Relaxed point defects in ZrMgCu2O4 (Pbcm)

Each is one defect in a periodic cell, named by the atoms that it adds and removes. Nearby atoms may have rearranged, and its site needn't be the most stable one. Unless it was free, the lattice is the bulk crystal's, which may come from another functional.

Zr in place of one O atom (Cu32Mg16O63Zr17, charge +4), relaxed in r2SCAN:
128
Lattice="-12.767 0 0 -6.3835 -11.0567 0 -6.3835 0 11.401" pbc="T T T"
Mg -15.12 -9.693 0.047
Zr -7.269 -6.854 0.009
Mg -3.975 -6.815 0.009
Mg -15.14 -4.119 0.008
Zr -11.812 -9.671 0.068
Zr -11.804 -4.117 0.072
O -13.515 -10.6 1.042
O -10.311 -10.614 1.046
O -7.091 -10.558 1.02
O -8.757 -7.86 1.018
O -11.941 -7.766 0.973
O -13.504 -5.055 0.96
O -10.293 -5.1 1.021
O -7.136 -5.01 0.999
O -3.978 -5.025 1.006
O -11.9 -2.257 1.028
O -8.763 -2.316 1.01
O -5.587 -2.283 0.99
O -2.338 -2.286 1.013
O -5.435 -7.854 1.277
O -16.709 -10.134 1.42
Cu -14.64 -7.442 2.335
Cu -8.825 -7.889 2.84
Cu -12.05 -7.79 2.8
Cu -16.716 -5.103 2.822
Cu -13.562 -5.127 2.783
Cu -10.355 -5.109 2.849
Cu -7.218 -5.01 2.821
Cu -8.808 -2.389 2.832
Cu -15.179 -2.278 2.831
Cu -5.609 -2.248 2.827
Cu -10.224 -0.451 2.846
Cu -19.968 -10.595 2.853
Cu -13.499 -10.615 2.875
Cu -10.357 -10.643 2.878
Cu -6.468 -7.35 2.856
Cu -11.901 -2.302 2.86
Zr -16.847 -8.71 3.004
O -16.819 -10.276 4.414
O -15.339 -7.901 4.375
O -18.287 -7.918 4.489
O -12.019 -7.884 4.632
O -16.778 -5.115 4.642
O -13.582 -5.07 4.611
O -7.227 -5.06 4.645
O -19.921 -10.574 4.689
O -13.582 -10.601 4.705
O -10.412 -10.615 4.708
O -8.828 -7.888 4.664
O -10.419 -5.12 4.674
O -15.224 -2.328 4.651
O -11.983 -2.335 4.685
O -8.821 -2.334 4.656
O -5.655 -2.282 4.661
Zr -13.735 -6.953 5.517
Zr -18.271 -4.131 5.647
Zr -13.713 -1.413 5.625
Mg -15.203 -9.695 5.713
Mg -8.84 -9.696 5.714
Mg -16.779 -6.882 5.731
Mg -10.41 -6.946 5.687
Zr -7.351 -6.887 5.688
Mg -15.213 -4.17 5.675
Mg -8.844 -4.168 5.686
Mg -16.763 -1.385 5.716
Zr -7.318 -1.393 5.732
Zr -11.895 -9.691 5.775
Zr -11.913 -4.21 5.755
Mg -10.383 -1.518 5.762
Zr -18.323 -9.698 5.865
O -19.947 -8.736 6.731
O -16.747 -8.71 6.689
O -13.637 -8.726 6.673
O -12.1 -6.083 6.675
O -18.407 -6.035 6.652
O -15.164 -6.042 6.654
O -8.819 -6.009 6.72
O -13.598 -3.252 6.684
O -10.383 -3.285 6.742
O -7.197 -3.262 6.705
O -16.78 -3.233 6.693
O -15.143 -0.46 6.745
O -11.939 -0.509 6.684
O -8.902 -0.441 6.669
O -10.397 -8.734 6.784
O -5.642 -0.494 6.766
Cu -16.724 -8.734 8.532
Cu -13.546 -8.654 8.529
Cu -12.076 -6.1 8.529
Cu -18.365 -5.998 8.489
Cu -15.108 -6.035 8.497
Cu -13.572 -3.258 8.515
Cu -16.749 -3.233 8.514
Cu -7.119 -3.239 8.542
Cu -11.905 -0.467 8.534
Cu -8.849 -0.411 8.514
Cu -19.998 -8.732 8.586
Cu -10.301 -8.673 8.626
Cu -8.79 -6.045 8.558
Cu -10.341 -3.202 8.558
Cu -5.49 -0.477 8.598
Cu -15.208 -0.401 8.581
O -18.279 -5.954 10.327
O -15.109 -5.993 10.344
O -16.713 -3.262 10.338
O -13.539 -3.213 10.346
O -8.718 -0.402 10.345
O -19.97 -8.767 10.438
O -16.733 -8.746 10.363
O -13.437 -8.711 10.393
O -21.565 -5.987 10.4
O -11.967 -6.024 10.383
O -19.852 -3.207 10.379
O -10.293 -3.161 10.373
O -15.212 -0.397 10.435
O -11.96 -0.43 10.371
O -23.02 -8.66 10.493
O -18.216 -0.425 10.451
Zr -19.917 -6.848 11.18
Zr -11.825 -4.102 11.317
Mg -16.679 -1.497 11.284
Mg -15.14 -9.668 11.393
Zr -24.607 -9.633 11.358
Mg -16.685 -6.909 11.367
Mg -15.144 -4.144 11.36
Zr -13.628 -1.365 11.363
Mg -10.306 -1.355 11.394
Zr -7.253 -1.364 11.374

Zr in place of one O atom (Cu32Mg16O63Zr17, charge +6), loosely relaxed in r2SCAN:
128
Lattice="-12.767 0 0 -6.3835 -11.0567 0 -6.3835 0 11.401" pbc="T T T"
Mg -15.128 -4.131 0.004
Zr -7.238 -1.384 0.028
Zr -11.837 -9.673 0.11
Zr -7.27 -6.858 0.079
Zr -11.772 -4.08 0.091
O -13.467 -5.121 0.937
O -13.581 -10.573 1.043
O -10.316 -10.614 1.042
O -7.066 -10.576 1.043
O -8.79 -7.876 1.026
O -12.07 -7.733 0.984
O -10.288 -5.12 1.008
O -3.963 -5.081 0.963
O -7.124 -4.985 1
O -8.786 -2.34 1.009
O -5.564 -2.297 0.997
O -2.307 -2.291 0.998
O -11.868 -2.222 0.991
O -5.473 -7.81 1.238
O -16.601 -9.999 1.442
Cu -8.836 -7.915 2.846
Cu -12.149 -7.711 2.818
Cu -16.735 -5.129 2.767
Cu -10.398 -5.125 2.825
Cu -13.314 -4.987 2.763
Cu -7.205 -5.016 2.816
Cu -8.786 -2.409 2.835
Cu -15.15 -2.284 2.814
Cu -11.862 -2.265 2.819
Cu -5.615 -2.259 2.83
Cu -10.05 -0.407 2.787
Cu -13.586 -10.693 2.871
Cu -10.332 -10.661 2.863
Cu -19.928 -10.588 2.876
Cu -6.477 -7.379 2.852
Cu -14.819 -6.687 3.133
Zr -16.933 -8.81 3.156
O -15.459 -7.995 4.326
O -16.879 -10.369 4.467
O -18.346 -7.982 4.511
O -13.564 -5.164 4.59
O -16.779 -5.145 4.584
O -10.386 -5.147 4.644
O -7.229 -5.083 4.633
O -15.207 -2.35 4.63
O -11.969 -2.285 4.641
O -19.905 -10.584 4.714
O -13.618 -10.626 4.699
O -10.381 -10.648 4.682
O -8.834 -7.907 4.667
O -12.091 -7.842 4.65
O -8.809 -2.333 4.658
O -5.666 -2.287 4.66
Zr -11.893 -9.716 5.645
Mg -15.209 -4.183 5.625
Zr -18.276 -4.141 5.616
Zr -11.873 -4.136 5.61
Zr -13.731 -1.425 5.648
Mg -15.203 -9.719 5.742
Mg -8.853 -9.706 5.722
Mg -10.386 -6.954 5.68
Mg -16.786 -6.899 5.732
Zr -7.36 -6.899 5.687
Mg -8.83 -4.176 5.689
Mg -10.378 -1.482 5.748
Mg -16.768 -1.408 5.705
Zr -7.317 -1.412 5.787
Zr -13.584 -6.912 5.879
Zr -18.367 -9.731 5.973
O -18.404 -6.051 6.613
O -13.568 -3.294 6.644
O -13.636 -8.786 6.707
O -16.746 -8.72 6.692
O -15.219 -6.017 6.654
O -11.995 -6.004 6.714
O -8.82 -6.015 6.721
O -16.773 -3.266 6.653
O -10.397 -3.286 6.709
O -7.184 -3.296 6.707
O -11.964 -0.552 6.729
O -15.17 -0.474 6.725
O -8.908 -0.451 6.688
O -5.638 -0.477 6.74
O -10.456 -8.752 6.756
O -19.992 -8.745 6.759
Cu -18.293 -5.962 8.434
Cu -16.758 -8.728 8.543
Cu -15.129 -6.014 8.505
Cu -12.059 -6.02 8.543
Cu -16.722 -3.296 8.473
Cu -13.545 -3.262 8.487
Cu -7.114 -3.262 8.544
Cu -10.344 -3.215 8.532
Cu -8.836 -0.41 8.525
Cu -20.054 -8.755 8.601
Cu -13.532 -8.72 8.562
Cu -10.334 -8.698 8.601
Cu -8.792 -6.055 8.557
Cu -15.197 -0.452 8.551
Cu -11.952 -0.488 8.575
Cu -5.499 -0.414 8.575
O -15.085 -6.009 10.348
O -18.19 -5.911 10.259
O -16.702 -3.298 10.301
O -13.522 -3.193 10.331
O -20.007 -8.755 10.45
O -16.797 -8.726 10.379
O -13.437 -8.708 10.42
O -21.551 -6.024 10.405
O -12.018 -5.999 10.37
O -19.835 -3.232 10.382
O -10.278 -3.166 10.355
O -15.185 -0.469 10.395
O -18.202 -0.393 10.434
O -11.983 -0.415 10.409
O -8.721 -0.381 10.351
O -23.023 -8.664 10.479
Zr -19.791 -6.799 11.022
Mg -10.434 -6.795 11.249
Mg -16.67 -1.524 11.199
Mg -21.526 -9.776 11.295
Mg -15.128 -4.161 11.326
Zr -11.828 -4.086 11.28
Zr -7.244 -1.361 11.329
Mg -15.158 -9.663 11.392
Zr -24.625 -9.622 11.394
Mg -16.662 -6.907 11.363
Mg -10.295 -1.354 11.389

Zr in place of one O atom (Cu32Mg16O63Zr17, charge -2), loosely relaxed in r2SCAN:
128
Lattice="-12.767 0 0 -6.3835 -11.0567 0 -6.3835 0 11.401" pbc="T T T"
Mg -8.791 -9.706 0.009
Mg -16.705 -6.97 0.014
Mg -10.334 -6.935 0.027
Zr -7.27 -1.388 0.032
Mg -3.994 -1.408 0.031
Zr -13.654 -6.963 0.099
Zr -18.285 -9.826 0.26
Zr -5.517 -4.135 0.262
O -16.612 -10.784 0.968
O -7.317 -10.819 0.987
O -13.532 -10.572 0.958
O -10.414 -10.587 0.979
O -11.967 -7.886 1.028
O -8.784 -7.876 0.963
O -10.422 -5.064 1.037
O -12.04 -2.362 0.979
O -8.817 -2.378 1.002
O -2.369 -2.378 1.008
O -5.614 -2.151 1.036
O -15.142 -7.927 1.083
O -13.555 -5.077 1.067
O -7.041 -5.349 1.198
O -4.088 -5.374 1.332
Cu -18.516 -8.361 2.415
Cu -10.424 -10.484 2.811
Cu -19.598 -10.449 2.804
Cu -17.151 -10.354 2.776
Cu -13.47 -10.409 2.792
Cu -8.707 -7.872 2.8
Cu -7.847 -4.537 2.792
Cu -5.589 -3.074 2.839
Cu -8.886 -2.364 2.828
Cu -15.02 -2.29 2.834
Cu -12.04 -2.294 2.822
Cu -15.032 -7.892 2.932
Cu -12.048 -7.898 2.893
Zr -5.519 -5.865 2.922
Cu -13.591 -5.05 2.921
Cu -10.321 -4.992 2.852
Cu -16.052 -4.4 2.876
O -18.41 -7.602 4.449
O -16.887 -5.282 4.469
O -7.06 -5.234 4.489
O -16.608 -10.653 4.616
O -13.524 -10.56 4.619
O -10.369 -10.543 4.638
O -5.606 -2.134 4.617
O -20.047 -10.641 4.667
O -11.995 -7.762 4.744
O -8.748 -7.792 4.658
O -10.307 -5.015 4.669
O -15.093 -2.297 4.662
O -11.998 -2.266 4.664
O -8.801 -2.315 4.651
O -15.074 -7.789 4.762
O -13.555 -5.044 4.762
Zr -18.244 -9.644 5.238
Zr -5.499 -4.027 5.492
Zr -7.264 -1.305 5.625
Mg -3.964 -1.321 5.611
Mg -15.19 -9.641 5.695
Zr -11.865 -9.615 5.718
Mg -8.804 -9.643 5.664
Mg -16.704 -6.889 5.732
Mg -10.33 -6.867 5.684
Zr -11.872 -4.128 5.693
Mg -10.347 -1.336 5.694
Zr -7.258 -6.906 5.819
Mg -15.115 -4.095 5.778
Mg -8.844 -4.08 5.771
Zr -13.632 -1.312 5.807
Zr -13.654 -6.889 6.083
O -19.857 -8.79 6.623
O -16.874 -8.727 6.583
O -7.157 -3.256 6.598
O -16.758 -3.198 6.6
O -11.942 -0.365 6.611
O -13.547 -8.905 6.734
O -18.365 -5.896 6.679
O -11.845 -5.9 6.735
O -8.761 -5.894 6.744
O -15.295 -5.847 6.725
O -5.598 -0.453 6.709
O -15.235 -0.416 6.707
O -8.766 -0.443 6.707
O -10.35 -8.695 6.78
O -13.517 -3.199 6.804
O -10.392 -3.155 6.783
Cu -16.886 -8.761 8.427
Cu -7.164 -3.347 8.447
Cu -16.805 -3.18 8.449
Cu -19.798 -8.774 8.474
Cu -18.442 -5.987 8.521
Cu -15.207 -0.467 8.518
Cu -8.87 -0.506 8.515
Cu -5.566 -0.517 8.54
Cu -11.94 -0.327 8.453
Cu -10.497 -8.697 8.633
Cu -13.49 -8.299 8.608
Cu -14.738 -6.205 8.572
Cu -12.289 -6.202 8.63
Cu -8.745 -5.927 8.59
Cu -13.491 -3.354 8.645
Cu -10.374 -3.243 8.633
O -19.96 -8.737 10.324
O -16.744 -8.728 10.272
O -19.967 -3.342 10.292
O -16.79 -3.228 10.292
O -15.129 -0.504 10.321
O -12.014 -0.5 10.29
O -8.902 -0.504 10.329
O -21.542 -6.015 10.437
O -18.41 -6.044 10.372
O -15.274 -5.913 10.436
O -18.356 -0.554 10.375
O -13.467 -8.941 10.491
O -23.246 -8.768 10.491
O -11.864 -5.971 10.546
O -13.537 -3.343 10.501
O -10.388 -3.323 10.491
Zr -13.657 -6.964 11.104
Zr -18.239 -9.697 11.242
Zr -7.313 -1.418 11.224
Zr -18.276 -4.174 11.339
Mg -15.251 -4.156 11.334
Mg -16.733 -1.435 11.336
Mg -21.594 -9.724 11.36
Mg -21.533 -4.186 11.359

Zr in place of one O atom (Cu32Mg16O63Zr17, charge -4), loosely relaxed in r2SCAN:
128
Lattice="-12.767 0 0 -6.3835 -11.0567 0 -6.3835 0 11.401" pbc="T T T"
Mg -15.111 -9.689 0.017
Zr -11.844 -9.65 0.004
Zr -7.214 -1.348 0.002
Zr -18.292 -9.657 0.226
Zr -7.26 -6.859 0.302
Zr -13.541 -6.842 0.279
O -13.417 -10.655 1.006
O -10.356 -10.635 1.027
O -7.235 -10.64 1.045
O -8.868 -7.904 0.965
O -11.777 -7.835 0.959
O -10.308 -5.044 0.984
O -3.997 -4.958 0.966
O -13.438 -4.828 0.976
O -7.142 -4.848 0.959
O -11.913 -2.261 0.989
O -8.762 -2.3 1.001
O -5.542 -2.268 0.972
O -2.371 -2.297 1
O -5.371 -7.769 1.139
O -16.611 -10.499 1.185
Cu -14.788 -7.618 2.352
Cu -14.01 -9.848 2.805
Cu -12.473 -7.673 2.826
Cu -16.354 -5.783 2.775
Cu -13.738 -5.574 2.803
Cu -7.414 -5.375 2.818
Cu -10.242 -5.113 2.825
Cu -8.874 -2.406 2.816
Cu -15.293 -2.299 2.816
Cu -11.907 -2.284 2.818
Cu -5.453 -2.186 2.802
Cu -10.403 -10.73 2.865
Cu -19.217 -10.146 2.872
Cu -8.577 -7.571 2.856
Cu -6.229 -7.399 2.863
Cu -10.299 -0.387 2.87
Zr -16.788 -8.861 3.036
O -16.658 -10.501 4.589
O -18.167 -7.839 4.606
O -16.795 -5.112 4.617
O -15.248 -2.347 4.639
O -12.007 -2.317 4.641
O -8.847 -2.326 4.638
O -5.609 -2.278 4.629
O -20.094 -10.649 4.661
O -13.56 -10.57 4.671
O -10.453 -10.639 4.704
O -15.405 -7.99 4.686
O -11.934 -7.896 4.716
O -8.955 -7.937 4.737
O -10.388 -5.1 4.663
O -13.57 -4.949 4.661
O -7.237 -4.889 4.7
Zr -13.74 -6.955 5.319
Zr -7.342 -6.897 5.398
Zr -18.41 -9.712 5.596
Zr -18.265 -4.189 5.622
Zr -13.732 -1.411 5.612
Zr -7.29 -1.357 5.589
Mg -8.877 -9.698 5.737
Mg -15.221 -4.188 5.678
Zr -11.916 -4.219 5.711
Mg -10.38 -1.418 5.715
Mg -4.024 -1.391 5.71
Mg -15.215 -9.683 5.843
Zr -11.938 -9.669 5.774
Mg -10.384 -6.961 5.79
Mg -16.766 -6.931 5.835
Mg -8.819 -4.144 5.758
O -11.993 -0.503 6.625
O -16.88 -8.836 6.723
O -19.941 -8.713 6.664
O -13.61 -8.704 6.733
O -18.447 -6.019 6.669
O -15.121 -6.03 6.666
O -12.057 -6.042 6.68
O -8.757 -6.01 6.707
O -16.779 -3.222 6.691
O -13.596 -3.23 6.686
O -10.399 -3.211 6.704
O -7.181 -3.167 6.694
O -15.202 -0.496 6.739
O -8.822 -0.491 6.698
O -5.661 -0.511 6.762
O -10.41 -8.806 6.857
Cu -16.823 -8.857 8.52
Cu -18.535 -6.066 8.519
Cu -12.145 -6.093 8.534
Cu -14.989 -6.037 8.521
Cu -13.542 -3.217 8.499
Cu -7.122 -3.164 8.509
Cu -16.739 -3.124 8.506
Cu -10.366 -3.114 8.518
Cu -11.907 -0.485 8.471
Cu -8.84 -0.476 8.524
Cu -19.959 -8.59 8.562
Cu -13.502 -8.596 8.607
Cu -8.63 -6.093 8.571
Cu -5.543 -0.471 8.602
Cu -15.232 -0.443 8.564
Cu -10.343 -8.78 8.69
O -16.7 -8.796 10.313
O -19.885 -3.175 10.325
O -13.531 -3.156 10.306
O -16.681 -3.141 10.323
O -10.294 -3.145 10.325
O -11.945 -0.452 10.302
O -8.753 -0.423 10.343
O -21.45 -6.042 10.444
O -18.34 -5.996 10.363
O -15.063 -5.985 10.377
O -12 -6.028 10.382
O -18.288 -0.4 10.449
O -15.149 -0.41 10.391
O -23.072 -8.735 10.528
O -19.958 -8.672 10.461
O -13.446 -8.692 10.483
Mg -16.664 -6.929 11.289
Zr -18.198 -4.138 11.323
Mg -15.126 -4.114 11.308
Zr -11.832 -4.146 11.307
Mg -15.162 -9.667 11.388
Mg -10.329 -6.838 11.371
Mg -8.759 -4.128 11.379
Mg -16.684 -1.358 11.356
Mg -10.322 -1.357 11.365
Zr -7.255 -1.351 11.393

Zr in place of one O atom (Cu32Mg16O63Zr17, charge +3, atomic moments summing to 0.8 μB), loosely relaxed in r2SCAN:
128
Lattice="-12.767 0 0 -6.3835 -11.0567 0 -6.3835 0 11.401" pbc="T T T"
Mg -15.113 -9.702 0.029
Mg -15.146 -4.122 0.002
Zr -11.813 -9.669 0.071
Zr -11.805 -4.126 0.067
Zr -7.269 -6.855 0.241
O -13.519 -10.588 1.039
O -10.317 -10.625 1.041
O -7.085 -10.555 1.022
O -8.854 -7.908 0.995
O -11.955 -7.761 0.963
O -13.507 -5.069 0.955
O -10.3 -5.105 1.015
O -3.978 -5.026 0.999
O -7.143 -4.899 0.98
O -11.899 -2.265 1.03
O -8.768 -2.319 1.01
O -5.578 -2.286 0.99
O -2.346 -2.291 1.016
O -5.351 -7.903 1.302
O -16.692 -10.189 1.398
Cu -14.612 -7.477 2.331
Cu -12.036 -7.775 2.8
Cu -8.805 -7.839 2.842
Cu -16.732 -5.09 2.823
Cu -13.56 -5.147 2.784
Cu -10.351 -5.125 2.846
Cu -7.262 -5.041 2.824
Cu -8.8 -2.415 2.834
Cu -15.192 -2.278 2.833
Cu -5.601 -2.261 2.83
Cu -19.967 -10.584 2.853
Cu -13.511 -10.59 2.871
Cu -10.36 -10.645 2.876
Cu -6.426 -7.308 2.855
Cu -11.899 -2.309 2.861
Cu -10.206 -0.471 2.853
Zr -16.808 -8.761 2.994
O -16.799 -10.315 4.429
O -15.312 -7.911 4.388
O -18.212 -7.962 4.469
O -12.037 -7.874 4.64
O -16.785 -5.103 4.649
O -13.59 -5.083 4.617
O -19.92 -10.57 4.687
O -13.589 -10.587 4.7
O -10.418 -10.625 4.709
O -8.932 -7.934 4.684
O -10.428 -5.121 4.673
O -7.24 -4.931 4.673
O -15.225 -2.324 4.652
O -11.985 -2.331 4.684
O -8.833 -2.331 4.661
O -5.65 -2.286 4.668
Zr -7.35 -6.886 5.444
Zr -13.742 -6.955 5.555
Zr -13.711 -1.403 5.618
Mg -15.196 -9.698 5.728
Mg -8.849 -9.689 5.732
Mg -16.777 -6.883 5.726
Mg -10.407 -6.946 5.728
Mg -15.221 -4.167 5.679
Zr -11.914 -4.211 5.747
Mg -8.842 -4.169 5.722
Zr -18.286 -4.144 5.691
Zr -7.314 -1.395 5.707
Mg -4.003 -1.387 5.716
Zr -11.9 -9.69 5.766
Mg -10.384 -1.498 5.758
Zr -18.328 -9.682 5.875
O -18.442 -6.064 6.609
O -19.945 -8.689 6.677
O -16.732 -8.713 6.683
O -13.629 -8.728 6.705
O -12.101 -6.069 6.704
O -15.172 -6.039 6.69
O -8.771 -6.033 6.661
O -13.603 -3.25 6.668
O -10.393 -3.276 6.74
O -16.773 -3.217 6.701
O -7.197 -3.221 6.739
O -15.142 -0.456 6.745
O -11.944 -0.503 6.685
O -8.889 -0.445 6.675
O -10.422 -8.751 6.806
O -5.651 -0.486 6.764
Cu -19.993 -8.674 8.54
Cu -16.732 -8.748 8.517
Cu -15.063 -6.058 8.548
Cu -8.728 -6.072 8.506
Cu -18.418 -6.022 8.452
Cu -16.753 -3.214 8.518
Cu -13.559 -3.247 8.496
Cu -11.915 -0.458 8.535
Cu -8.839 -0.414 8.517
Cu -10.298 -8.689 8.637
Cu -13.536 -8.62 8.571
Cu -12.118 -6.101 8.568
Cu -10.36 -3.194 8.555
Cu -7.115 -3.214 8.566
Cu -5.505 -0.476 8.597
Cu -15.202 -0.407 8.58
O -16.759 -8.763 10.338
O -18.282 -5.949 10.295
O -16.716 -3.256 10.34
O -13.532 -3.18 10.319
O -8.71 -0.405 10.348
O -19.964 -8.767 10.404
O -13.434 -8.667 10.443
O -11.999 -6.053 10.43
O -21.564 -5.989 10.362
O -15.06 -6.017 10.401
O -19.858 -3.204 10.397
O -10.292 -3.156 10.367
O -15.2 -0.408 10.431
O -11.965 -0.427 10.372
O -23.001 -8.664 10.495
O -18.221 -0.431 10.45
Zr -19.917 -6.851 11.149
Zr -24.606 -9.625 11.338
Mg -16.678 -6.915 11.328
Mg -15.138 -4.148 11.328
Zr -11.838 -4.12 11.289
Mg -16.677 -1.485 11.295
Mg -15.146 -9.661 11.371
Mg -10.353 -6.817 11.399
Zr -13.62 -1.374 11.389
Mg -10.312 -1.362 11.39
Zr -7.253 -1.358 11.399

Zr in place of one O atom (Cu32Mg16O63Zr17, charge +1, atomic moments summing to 0.7 μB), loosely relaxed in r2SCAN:
128
Lattice="-12.767 0 0 -6.3835 -11.0567 0 -6.3835 0 11.401" pbc="T T T"
Mg -8.759 -9.667 -0.001
Mg -16.691 -6.83 0.036
Mg -15.117 -9.651 0.095
Zr -0.863 -1.363 0.054
Zr -13.534 -6.837 0.271
O -13.473 -10.608 1.023
O -10.328 -10.607 1.028
O -7.111 -10.53 1.014
O -11.777 -7.843 0.995
O -8.718 -7.837 1.029
O -10.301 -5.051 0.99
O -7.129 -5.021 0.988
O -3.98 -5.003 0.984
O -13.458 -4.838 0.975
O -11.883 -2.259 1
O -8.743 -2.316 1.01
O -5.571 -2.282 0.987
O -2.381 -2.289 1.012
O -5.531 -7.867 1.167
O -16.815 -10.282 1.333
Cu -14.878 -7.585 2.453
Cu -12.482 -7.626 2.807
Cu -13.671 -5.531 2.791
Cu -16.662 -5.209 2.809
Cu -10.314 -5.066 2.825
Cu -7.233 -5.049 2.82
Cu -8.781 -2.422 2.832
Cu -15.239 -2.274 2.832
Cu -11.891 -2.306 2.829
Cu -5.572 -2.241 2.823
Cu -10.333 -10.672 2.866
Cu -20.003 -10.531 2.855
Cu -13.587 -10.532 2.86
Zr -16.949 -8.887 2.93
Cu -8.782 -7.87 2.86
Cu -6.376 -7.388 2.868
Cu -10.181 -0.485 2.858
O -16.852 -10.403 4.484
O -15.446 -7.97 4.467
O -18.357 -7.915 4.584
O -16.775 -5.125 4.641
O -13.575 -4.935 4.638
O -19.956 -10.557 4.697
O -13.574 -10.604 4.699
O -10.407 -10.617 4.701
O -11.916 -7.909 4.654
O -8.794 -7.869 4.693
O -10.382 -5.105 4.658
O -7.217 -5.091 4.656
O -15.236 -2.323 4.655
O -11.984 -2.307 4.654
O -8.804 -2.337 4.656
O -5.646 -2.281 4.657
Zr -13.725 -6.94 5.28
Zr -18.258 -4.146 5.62
Zr -13.715 -1.411 5.614
Mg -15.214 -9.671 5.694
Mg -8.845 -9.697 5.727
Mg -16.757 -6.907 5.724
Mg -10.394 -6.937 5.7
Mg -15.195 -4.182 5.695
Zr -11.922 -4.226 5.719
Mg -8.838 -4.165 5.701
Mg -10.388 -1.47 5.725
Zr -7.307 -1.375 5.731
Mg -4 -1.374 5.714
Zr -11.9 -9.647 5.763
Zr -7.322 -6.901 5.76
Zr -18.335 -9.696 5.871
O -13.639 -8.697 6.607
O -15.123 -6.062 6.6
O -12.075 -6.072 6.641
O -16.77 -8.732 6.712
O -18.388 -6.009 6.698
O -7.187 -3.264 6.684
O -16.778 -3.234 6.681
O -13.579 -3.206 6.7
O -10.388 -3.242 6.71
O -11.967 -0.519 6.683
O -8.885 -0.436 6.675
O -19.955 -8.747 6.803
O -10.368 -8.75 6.795
O -8.805 -5.997 6.781
O -15.147 -0.467 6.755
O -5.631 -0.5 6.75
Cu -15.049 -6.069 8.445
Cu -16.681 -8.741 8.533
Cu -13.599 -8.606 8.46
Cu -12.084 -6.085 8.494
Cu -16.735 -3.184 8.499
Cu -13.535 -3.219 8.522
Cu -10.352 -3.161 8.524
Cu -7.119 -3.212 8.512
Cu -11.903 -0.52 8.524
Cu -8.837 -0.416 8.521
Cu -10.264 -8.693 8.628
Cu -8.701 -6.074 8.638
Cu -18.425 -6.027 8.55
Cu -5.495 -0.496 8.576
Cu -15.214 -0.395 8.595
Cu -20.011 -8.648 8.672
O -16.656 -8.744 10.348
O -13.481 -8.711 10.325
O -15.094 -5.982 10.306
O -16.663 -3.187 10.316
O -13.528 -3.204 10.348
O -10.29 -3.16 10.342
O -19.868 -3.134 10.334
O -11.945 -0.453 10.35
O -18.319 -6.006 10.393
O -11.936 -6.015 10.357
O -18.252 -0.441 10.421
O -8.692 -0.415 10.352
O -23.021 -8.664 10.484
O -19.962 -8.675 10.531
O -21.449 -6.037 10.49
O -15.201 -0.366 10.452
Zr -24.63 -9.631 11.27
Zr -18.198 -4.141 11.321
Mg -15.138 -4.131 11.349
Zr -11.813 -4.1 11.305
Mg -16.684 -1.449 11.319
Zr -18.194 -9.624 11.387
Mg -16.665 -6.899 11.364
Zr -13.628 -6.866 11.381
Mg -21.502 -4.12 11.37
Zr -13.612 -1.345 11.373
Mg -10.306 -1.343 11.376
